Relaxed structures: amorphous Hf2Tm2O7 on 4H-SiC

The learned potential PET-MAD made the insulator by melting and quenching. DFT then relaxed each cell, the stacks only partly.

A periodic stack with two interfaces, and hydrogen caps where the channel is cut (C120H24Hf16O68Si120Tm16), relaxed in r2SCAN:
364
Lattice="9.2284 5.328 0 -9.2284 5.328 0 0 0 43.6921" pbc="T T T"
Si -6.138 5.298 0.004
Si 3.134 5.317 0.025
Si 6.179 5.256 0.04
Si 1.566 7.939 0.025
Si -4.641 7.972 0.029
C 0.015 1.799 0.61
C -4.599 4.423 0.616
C -1.529 4.449 0.636
C 1.576 4.421 0.586
C -6.154 7.074 0.642
C -3.058 7.112 0.576
C 0.025 7.072 0.639
C 3.124 7.1 0.624
C 6.192 7.074 0.592
C -1.497 9.76 0.635
C 1.529 9.752 0.575
C 4.629 4.41 0.664
Si -3.067 1.771 2.503
Si 0.003 1.781 2.51
Si -4.612 4.434 2.509
Si -1.536 4.443 2.512
Si 1.546 4.433 2.496
Si 4.614 4.433 2.533
Si -6.154 7.1 2.52
Si -3.071 7.105 2.497
Si 0.002 7.095 2.514
Si 3.086 7.104 2.516
Si -1.528 9.767 2.519
Si 1.532 9.764 2.499
C -1.538 0.888 3.142
C 1.538 0.888 3.142
C -6.152 3.552 3.142
C -3.076 3.552 3.142
C 0 3.552 3.142
C 3.076 3.552 3.142
C 6.152 3.552 3.142
C -4.614 6.216 3.142
C -1.538 6.216 3.142
C 1.538 6.216 3.142
C 4.614 6.216 3.142
C 0 8.88 3.142
Si -1.538 0.888 5.036
Si 1.538 0.888 5.036
Si -6.152 3.552 5.036
Si -3.076 3.552 5.036
Si 0 3.552 5.036
Si 3.076 3.552 5.036
Si 6.152 3.552 5.036
Si -4.614 6.216 5.036
Si -1.538 6.216 5.036
Si 1.538 6.216 5.036
Si 4.614 6.216 5.036
Si 0 8.88 5.036
C -3.076 1.776 5.666
C 0 1.776 5.666
C 3.076 1.776 5.666
C -7.69 4.44 5.666
C -4.614 4.44 5.666
C -1.538 4.44 5.666
C 1.538 4.44 5.666
C 4.614 4.44 5.666
C 7.69 4.44 5.666
C -3.076 7.104 5.666
C 0 7.104 5.666
C 3.076 7.104 5.666
Si -3.076 1.776 7.554
Si 0 1.776 7.554
Si 3.076 1.776 7.554
Si -7.69 4.44 7.554
Si -4.614 4.44 7.554
Si -1.538 4.44 7.554
Si 1.538 4.44 7.554
Si 4.614 4.44 7.554
Si 7.69 4.44 7.554
Si -3.076 7.104 7.554
Si 0 7.104 7.554
Si 3.076 7.104 7.554
C 0 0 8.178
C -4.614 2.664 8.178
C -1.538 2.664 8.178
C 1.538 2.664 8.178
C 4.614 2.664 8.178
C -6.152 5.328 8.178
C -3.076 5.328 8.178
C 0 5.328 8.178
C 3.076 5.328 8.178
C 6.152 5.328 8.178
C -1.538 7.992 8.178
C 1.538 7.992 8.178
Si 0 0 10.071
Si -4.614 2.664 10.071
Si -1.538 2.664 10.071
Si 1.538 2.664 10.071
Si 4.614 2.664 10.071
Si -6.152 5.328 10.071
Si -3.076 5.328 10.071
Si 0 5.328 10.071
Si 3.076 5.328 10.071
Si 6.152 5.328 10.071
Si -1.538 7.992 10.071
Si 1.538 7.992 10.071
C -3.076 1.776 10.702
C 0 1.776 10.702
C 3.076 1.776 10.702
C -7.69 4.44 10.702
C -4.614 4.44 10.702
C -1.538 4.44 10.702
C 1.538 4.44 10.702
C 4.614 4.44 10.702
C 7.69 4.44 10.702
C -3.076 7.104 10.702
C 0 7.104 10.702
C 3.076 7.104 10.702
H -3.076 1.776 11.772
H 0 1.776 11.772
H 3.076 1.776 11.772
H -7.69 4.44 11.772
H -4.614 4.44 11.772
H -1.538 4.44 11.772
H 1.538 4.44 11.772
H 4.614 4.44 11.772
H 7.69 4.44 11.772
H -3.076 7.104 11.772
H 0 7.104 11.772
H 3.076 7.104 11.772
H -3.076 1.776 15.632
H 0 1.776 15.632
H 3.076 1.776 15.632
H -7.69 4.44 15.632
H -4.614 4.44 15.632
H -1.538 4.44 15.632
H 1.538 4.44 15.632
H 4.614 4.44 15.632
H 7.69 4.44 15.632
H -3.076 7.104 15.632
H 0 7.104 15.632
H 3.076 7.104 15.632
C -3.076 1.776 16.702
C 0 1.776 16.702
C 3.076 1.776 16.702
C -7.69 4.44 16.702
C -4.614 4.44 16.702
C -1.538 4.44 16.702
C 1.538 4.44 16.702
C 4.614 4.44 16.702
C 7.69 4.44 16.702
C -3.076 7.104 16.702
C 0 7.104 16.702
C 3.076 7.104 16.702
Si 0 0 17.333
Si -4.614 2.664 17.333
Si -1.538 2.664 17.333
Si 1.538 2.664 17.333
Si 4.614 2.664 17.333
Si -6.152 5.328 17.333
Si -3.076 5.328 17.333
Si 0 5.328 17.333
Si 3.076 5.328 17.333
Si 6.152 5.328 17.333
Si -1.538 7.992 17.333
Si 1.538 7.992 17.333
C 0 0 19.227
C -4.614 2.664 19.227
C -1.538 2.664 19.227
C 1.538 2.664 19.227
C 4.614 2.664 19.227
C -6.152 5.328 19.227
C -3.076 5.328 19.227
C 0 5.328 19.227
C 3.076 5.328 19.227
C 6.152 5.328 19.227
C -1.538 7.992 19.227
C 1.538 7.992 19.227
Si -3.076 1.776 19.85
Si 0 1.776 19.85
Si 3.076 1.776 19.85
Si -7.69 4.44 19.85
Si -4.614 4.44 19.85
Si -1.538 4.44 19.85
Si 1.538 4.44 19.85
Si 4.614 4.44 19.85
Si 7.69 4.44 19.85
Si -3.076 7.104 19.85
Si 0 7.104 19.85
Si 3.076 7.104 19.85
C -3.076 1.776 21.738
C 0 1.776 21.738
C 3.076 1.776 21.738
C -7.69 4.44 21.738
C -4.614 4.44 21.738
C -1.538 4.44 21.738
C 1.538 4.44 21.738
C 4.614 4.44 21.738
C 7.69 4.44 21.738
C -3.076 7.104 21.738
C 0 7.104 21.738
C 3.076 7.104 21.738
Si -1.538 0.888 22.369
Si 1.538 0.888 22.369
Si -6.152 3.552 22.369
Si -3.076 3.552 22.369
Si 0 3.552 22.369
Si 3.076 3.552 22.369
Si 6.152 3.552 22.369
Si -4.614 6.216 22.369
Si -1.538 6.216 22.369
Si 1.538 6.216 22.369
Si 4.614 6.216 22.369
Si 0 8.88 22.369
C -1.538 0.888 24.262
C 1.538 0.888 24.262
C -6.152 3.552 24.262
C -3.076 3.552 24.262
C 0 3.552 24.262
C 3.076 3.552 24.262
C 6.152 3.552 24.262
C -4.614 6.216 24.262
C -1.538 6.216 24.262
C 1.538 6.216 24.262
C 4.614 6.216 24.262
C 0 8.88 24.262
Si -3.075 1.777 24.889
Si -0.003 1.774 24.916
Si 3.076 1.778 24.914
Si -7.688 4.444 24.911
Si -4.618 4.438 24.887
Si -1.545 4.443 24.891
Si 1.539 4.434 24.898
Si 4.61 4.439 24.891
Si 7.693 4.45 24.892
Si -3.08 7.105 24.869
Si 0.003 7.107 24.901
Si 3.066 7.102 24.878
C -3.094 7.119 26.734
C 3.039 7.097 26.749
C -3.091 1.79 26.781
C -0.017 1.779 26.817
C 3.078 1.786 26.832
C -4.63 4.434 26.773
C 1.532 4.431 26.781
C -7.688 4.459 26.824
C -1.57 4.464 26.778
C 4.599 4.452 26.778
C 7.688 4.468 26.779
C -0.006 7.121 26.828
Si -1.583 8.02 27.334
Si 4.563 7.967 27.347
Si -1.556 2.686 27.41
Si 4.626 2.688 27.397
Si -6.135 5.335 27.433
Si -0.008 5.308 27.371
Si 3.056 5.328 27.414
Si 6.135 5.348 27.385
Si -3.12 5.368 27.391
Si 1.555 8.015 27.429
Si -0.007 0.012 27.488
Si 1.522 2.665 27.48
O -0.021 5.267 29.013
O 6.111 5.304 29.019
O 3.056 5.41 29.041
O -3.313 5.452 29.03
O 4.443 7.892 28.982
O -1.691 8.061 28.98
O 1.46 2.671 29.092
O -1.604 2.82 29.051
O -6.065 5.346 29.114
O -4.443 8.024 29.061
O 1.602 8.044 29.125
O 0.071 10.591 29.129
Tm -3.308 3.601 30.165
Tm -0.167 7.059 30.193
Hf 6.308 3.832 30.29
Tm 0.044 3.547 30.377
Tm -7.687 4.699 30.455
Hf -4.85 6.533 30.493
Hf 3.277 6.759 30.486
O -1.254 8.506 31.41
O -6.542 6.247 31.499
O 1.576 7.167 31.512
O 4.651 7.784 31.499
O 4.904 2.925 31.562
O -3.592 5.41 31.617
O -0.448 5.483 31.611
O -1.822 3.241 31.733
O 6.535 5.263 31.773
O 3.286 5.282 31.962
O 1.215 3.456 32.295
O 0.779 10.195 32.697
Hf -2.034 4.93 32.914
Hf 1.277 5.514 32.867
Tm 6.154 7.099 32.86
Hf -1.199 9.794 32.948
Hf 4.143 3.935 33.237
Tm 1.593 1.629 33.261
O -1.191 0.965 33.95
O 3.562 2.119 33.996
O 5.976 3.943 34.088
O -0.371 5.207 34.103
O -2.793 3.522 34.242
O 1.697 7.082 34.325
O 4.749 6.513 34.355
O -0.653 8.491 34.432
O 2.545 4.572 34.486
O -2.787 6.289 34.502
O -5.655 4.011 34.828
Tm 1.465 9.199 34.867
Tm -4.835 5.834 35.253
Hf -2.315 8.13 35.367
O 1.182 0.692 35.558
Hf -4.19 2.615 35.645
Hf 2.188 6.008 35.817
Hf -0.81 1.404 35.929
Tm -1.336 4.954 36
O -0.258 3.178 36.075
O -3.521 4.457 36.614
O 6.501 6.883 36.65
O -1.709 9.484 36.712
O 0.444 6.135 36.759
O 3.456 7.217 36.81
O -2.341 6.865 37.125
O 1.329 9.162 37.119
O -5.595 6.052 37.289
Hf -7.578 5.882 37.84
Tm -0.415 7.94 37.833
O -0.339 0.984 38.022
Tm 6.854 5.469 38.326
Hf -3.692 5.592 38.316
Tm 2.885 8.332 38.649
O -2.077 4.883 39.317
O 1.755 2.042 39.407
O -4.549 4.047 39.403
O 0.911 7.499 39.431
O -1.34 9.117 39.462
O 5.298 4.654 39.558
O -7.353 4.83 39.561
O 3.375 6.602 39.701
O -4.367 6.958 39.698
O -2.579 1.76 39.959
Tm -0.155 1.859 40.612
Hf -2.972 3.778 40.712
Tm -3.061 8.427 40.732
Tm 1.585 6.025 40.826
Hf 4.914 6.144 40.831
Hf -6.08 6.828 40.807
Tm 0.332 9.061 40.839
O -0.065 0.205 41.999
O 1.588 2.487 41.981
O -4.37 2.607 42.014
O -1.454 2.843 42.027
O 0.089 5.254 42.045
O 4.43 2.618 42.066
O 6.107 5.024 42.102
O -3.098 5.245 42.051
O -6.158 5.327 42.061
O 3.287 5.411 42.069
O 1.573 7.803 42.074
O -1.351 8.09 42.05
Si -0.007 0.044 43.677
Si 1.567 2.64 43.653
Si -4.561 2.655 43.674
Si -1.511 2.7 43.684
Si -3.063 5.322 43.679
Si 0.016 5.3 43.656
Si -1.474 7.984 43.684

A periodic stack with two interfaces, and hydrogen caps where the channel is cut (C120H24Hf16O68Si120Tm16), relaxed in r2SCAN:
364
Lattice="9.2284 5.328 0 -9.2284 5.328 0 0 0 43.9165" pbc="T T T"
Si 4.592 2.707 0.037
Si -6.122 5.341 0.002
Si 6.184 5.346 0.009
Si -1.537 7.976 -0.003
Si 1.488 8.04 -0.001
Si 4.572 7.998 0.01
C -3.091 1.799 0.605
C -0.019 1.779 0.618
C 3.059 1.793 0.616
C -4.611 4.445 0.633
C -1.552 4.443 0.618
C 1.525 4.439 0.565
C -7.679 4.479 0.614
C 4.61 4.475 0.629
C -3.098 7.111 0.59
C -0.011 7.101 0.638
C 3.034 7.125 0.62
C -1.522 9.756 0.62
Si -3.078 1.782 2.503
Si -0.003 1.775 2.511
Si 3.07 1.778 2.515
Si -7.688 4.448 2.51
Si -4.611 4.439 2.518
Si -1.542 4.438 2.507
Si 1.535 4.439 2.493
Si 4.613 4.448 2.515
Si -3.078 7.103 2.506
Si -0.001 7.101 2.513
Si 3.067 7.106 2.51
Si -1.531 9.762 2.511
C -1.538 0.888 3.142
C 1.538 0.888 3.142
C -6.152 3.552 3.142
C -3.076 3.552 3.142
C 0 3.552 3.142
C 3.076 3.552 3.142
C 6.152 3.552 3.142
C -4.614 6.216 3.142
C -1.538 6.216 3.142
C 1.538 6.216 3.142
C 4.614 6.216 3.142
C 0 8.88 3.142
Si -1.538 0.888 5.036
Si 1.538 0.888 5.036
Si -6.152 3.552 5.036
Si -3.076 3.552 5.036
Si 0 3.552 5.036
Si 3.076 3.552 5.036
Si 6.152 3.552 5.036
Si -4.614 6.216 5.036
Si -1.538 6.216 5.036
Si 1.538 6.216 5.036
Si 4.614 6.216 5.036
Si 0 8.88 5.036
C -3.076 1.776 5.666
C 0 1.776 5.666
C 3.076 1.776 5.666
C -7.69 4.44 5.666
C -4.614 4.44 5.666
C -1.538 4.44 5.666
C 1.538 4.44 5.666
C 4.614 4.44 5.666
C 7.69 4.44 5.666
C -3.076 7.104 5.666
C 0 7.104 5.666
C 3.076 7.104 5.666
Si -3.076 1.776 7.554
Si 0 1.776 7.554
Si 3.076 1.776 7.554
Si -7.69 4.44 7.554
Si -4.614 4.44 7.554
Si -1.538 4.44 7.554
Si 1.538 4.44 7.554
Si 4.614 4.44 7.554
Si 7.69 4.44 7.554
Si -3.076 7.104 7.554
Si 0 7.104 7.554
Si 3.076 7.104 7.554
C 0 0 8.178
C -4.614 2.664 8.178
C -1.538 2.664 8.178
C 1.538 2.664 8.178
C 4.614 2.664 8.178
C -6.152 5.328 8.178
C -3.076 5.328 8.178
C 0 5.328 8.178
C 3.076 5.328 8.178
C 6.152 5.328 8.178
C -1.538 7.992 8.178
C 1.538 7.992 8.178
Si 0 0 10.071
Si -4.614 2.664 10.071
Si -1.538 2.664 10.071
Si 1.538 2.664 10.071
Si 4.614 2.664 10.071
Si -6.152 5.328 10.071
Si -3.076 5.328 10.071
Si 0 5.328 10.071
Si 3.076 5.328 10.071
Si 6.152 5.328 10.071
Si -1.538 7.992 10.071
Si 1.538 7.992 10.071
C -3.076 1.776 10.702
C 0 1.776 10.702
C 3.076 1.776 10.702
C -7.69 4.44 10.702
C -4.614 4.44 10.702
C -1.538 4.44 10.702
C 1.538 4.44 10.702
C 4.614 4.44 10.702
C 7.69 4.44 10.702
C -3.076 7.104 10.702
C 0 7.104 10.702
C 3.076 7.104 10.702
H -3.076 1.776 11.772
H 0 1.776 11.772
H 3.076 1.776 11.772
H -7.69 4.44 11.772
H -4.614 4.44 11.772
H -1.538 4.44 11.772
H 1.538 4.44 11.772
H 4.614 4.44 11.772
H 7.69 4.44 11.772
H -3.076 7.104 11.772
H 0 7.104 11.772
H 3.076 7.104 11.772
H -3.076 1.776 15.632
H 0 1.776 15.632
H 3.076 1.776 15.632
H -7.69 4.44 15.632
H -4.614 4.44 15.632
H -1.538 4.44 15.632
H 1.538 4.44 15.632
H 4.614 4.44 15.632
H 7.69 4.44 15.632
H -3.076 7.104 15.632
H 0 7.104 15.632
H 3.076 7.104 15.632
C -3.076 1.776 16.702
C 0 1.776 16.702
C 3.076 1.776 16.702
C -7.69 4.44 16.702
C -4.614 4.44 16.702
C -1.538 4.44 16.702
C 1.538 4.44 16.702
C 4.614 4.44 16.702
C 7.69 4.44 16.702
C -3.076 7.104 16.702
C 0 7.104 16.702
C 3.076 7.104 16.702
Si 0 0 17.333
Si -4.614 2.664 17.333
Si -1.538 2.664 17.333
Si 1.538 2.664 17.333
Si 4.614 2.664 17.333
Si -6.152 5.328 17.333
Si -3.076 5.328 17.333
Si 0 5.328 17.333
Si 3.076 5.328 17.333
Si 6.152 5.328 17.333
Si -1.538 7.992 17.333
Si 1.538 7.992 17.333
C 0 0 19.227
C -4.614 2.664 19.227
C -1.538 2.664 19.227
C 1.538 2.664 19.227
C 4.614 2.664 19.227
C -6.152 5.328 19.227
C -3.076 5.328 19.227
C 0 5.328 19.227
C 3.076 5.328 19.227
C 6.152 5.328 19.227
C -1.538 7.992 19.227
C 1.538 7.992 19.227
Si -3.076 1.776 19.85
Si 0 1.776 19.85
Si 3.076 1.776 19.85
Si -7.69 4.44 19.85
Si -4.614 4.44 19.85
Si -1.538 4.44 19.85
Si 1.538 4.44 19.85
Si 4.614 4.44 19.85
Si 7.69 4.44 19.85
Si -3.076 7.104 19.85
Si 0 7.104 19.85
Si 3.076 7.104 19.85
C -3.076 1.776 21.738
C 0 1.776 21.738
C 3.076 1.776 21.738
C -7.69 4.44 21.738
C -4.614 4.44 21.738
C -1.538 4.44 21.738
C 1.538 4.44 21.738
C 4.614 4.44 21.738
C 7.69 4.44 21.738
C -3.076 7.104 21.738
C 0 7.104 21.738
C 3.076 7.104 21.738
Si -1.538 0.888 22.368
Si 1.538 0.888 22.368
Si -6.152 3.552 22.368
Si -3.076 3.552 22.368
Si 0 3.552 22.368
Si 3.076 3.552 22.368
Si 6.152 3.552 22.368
Si -4.614 6.216 22.368
Si -1.538 6.216 22.368
Si 1.538 6.216 22.368
Si 4.614 6.216 22.368
Si 0 8.88 22.368
C -1.538 0.888 24.262
C 1.538 0.888 24.262
C -6.152 3.552 24.262
C -3.076 3.552 24.262
C 0 3.552 24.262
C 3.076 3.552 24.262
C 6.152 3.552 24.262
C -4.614 6.216 24.262
C -1.538 6.216 24.262
C 1.538 6.216 24.262
C 4.614 6.216 24.262
C 0 8.88 24.262
Si 0.005 1.769 24.915
Si 3.077 1.779 24.884
Si -4.61 4.446 24.871
Si -1.542 4.436 24.929
Si 1.541 4.45 24.894
Si 4.611 4.427 24.897
Si -3.077 7.099 24.903
Si -0.002 7.101 24.899
Si 3.083 7.104 24.881
Si 6.159 7.096 24.905
Si -1.533 9.764 24.895
Si 1.532 9.758 24.878
C -4.612 4.464 26.733
C 3.118 7.105 26.75
C 1.523 9.724 26.747
C 0.027 1.757 26.833
C 4.609 4.391 26.793
C 1.55 4.476 26.782
C -6.16 7.096 26.758
C -3.076 7.088 26.807
C -0.003 7.096 26.796
C 6.172 7.072 26.812
C -1.525 9.747 26.793
C -1.546 4.423 26.882
Si -6.189 5.302 27.306
Si -4.59 2.714 27.362
Si 1.578 2.708 27.413
Si 0.018 5.339 27.444
Si 3.11 5.343 27.393
Si 6.153 5.264 27.391
Si -4.636 7.931 27.444
Si 1.582 7.948 27.394
Si -1.546 7.971 27.414
Si 0.023 10.612 27.431
Si -1.516 2.612 27.476
Si -3.12 5.329 27.466
O -6.268 5.268 28.918
O -4.479 2.862 28.969
O 1.635 2.884 29.016
O 6.079 5.114 29.034
O 3.223 5.462 29.044
O 1.602 7.824 29.012
O -3.223 5.355 29.149
O 0.029 5.375 29.111
O -4.617 7.739 29.101
O -1.581 8.009 29.095
O 0.057 10.516 29.1
O -1.422 2.576 29.151
Tm 4.817 6.513 30.067
Tm -1.544 4.418 30.217
Tm 0.124 8.583 30.211
Tm 0.493 1.683 30.298
Hf -5.135 5.916 30.343
Tm -3.208 8.728 30.47
Tm 1.719 5.232 30.604
O -6.877 6.438 31.303
O 0.359 3.681 31.359
O 3.362 4.107 31.679
O 5.938 5.342 31.699
O 0.698 7.015 31.739
O -4.927 4.503 31.798
O 3.528 6.754 31.778
O -4.148 7.153 31.786
O -1.369 8.853 31.827
O -0.653 1.241 32.141
O -1.986 4.558 32.302
Tm 2.913 2.37 32.89
Hf 4.368 5.24 32.985
Hf 7.563 5.145 33.051
Tm 3.305 8.425 33.084
Tm -3.518 5.613 33.18
Tm -0.6 3.121 33.264
Hf -0.181 7.27 33.52
O 1.189 2.346 34.161
O 5.916 4.563 34.215
O -2.062 6.952 34.187
O -0.453 9.294 34.249
O -2.233 1.863 34.322
O 0.493 5.5 34.336
O 4.012 6.777 34.288
O 3.14 4.255 34.36
O -4.438 3.974 34.528
O 1.608 7.805 34.641
O -5.369 6.619 34.691
Hf 2.283 5.783 35.262
Hf -3.691 2.138 35.635
Tm -2.729 8.435 35.687
Tm 2.102 2.333 36.03
Tm 0.764 9.395 36.081
Hf -4.762 5.315 36.173
O 3.913 6.343 36.684
O 0.692 0.863 36.759
O -6.39 4.236 36.811
O -1.272 9.473 36.82
O -3.496 3.803 36.874
O 2.038 4.41 36.866
O -3.257 6.553 36.877
O -2.477 1.494 37.237
O 5.179 3.692 37.425
O -5.795 6.598 37.514
Hf 3.683 4.859 37.957
Hf 8.323 5.769 37.976
Hf -2.427 3.271 38.537
Hf -3.909 7.318 38.646
O 0.617 9.57 38.59
Hf -6.802 5.042 38.702
O -0.672 2.469 39.076
O -2.443 4.989 39.62
O 3.677 5.849 39.617
O 3.852 3.175 39.676
O -3.639 2.651 39.836
O -2.403 7.801 39.837
O 7.914 5.482 39.948
O -4.969 5.902 39.853
O 1.541 1.12 39.974
O -6.189 3.624 39.975
O 0.248 6.961 40.132
Tm -0.374 9.011 40.728
Tm 2.318 7.037 40.834
Hf -4.361 4.153 40.929
Hf -1.428 6.188 40.946
Hf -0.299 1.652 40.968
Hf 3.093 1.801 41.103
Tm 4.769 4.693 41.105
O -0.008 0.021 42.241
O 1.463 2.493 42.213
O -1.442 2.63 42.246
O -3.07 5.283 42.231
O 4.449 2.821 42.293
O -0.156 5.334 42.26
O 6.266 5.329 42.322
O -5.91 5.443 42.265
O 3.113 5.448 42.251
O -1.508 7.858 42.264
O 4.424 8.082 42.293
O 1.344 8.184 42.301
Si 0 0.004 43.907
Si -1.551 2.675 43.889
Si 1.503 2.656 43.9
Si -3.083 5.322 43.908
Si -0.029 5.332 43.885
Si 3.063 5.362 43.906
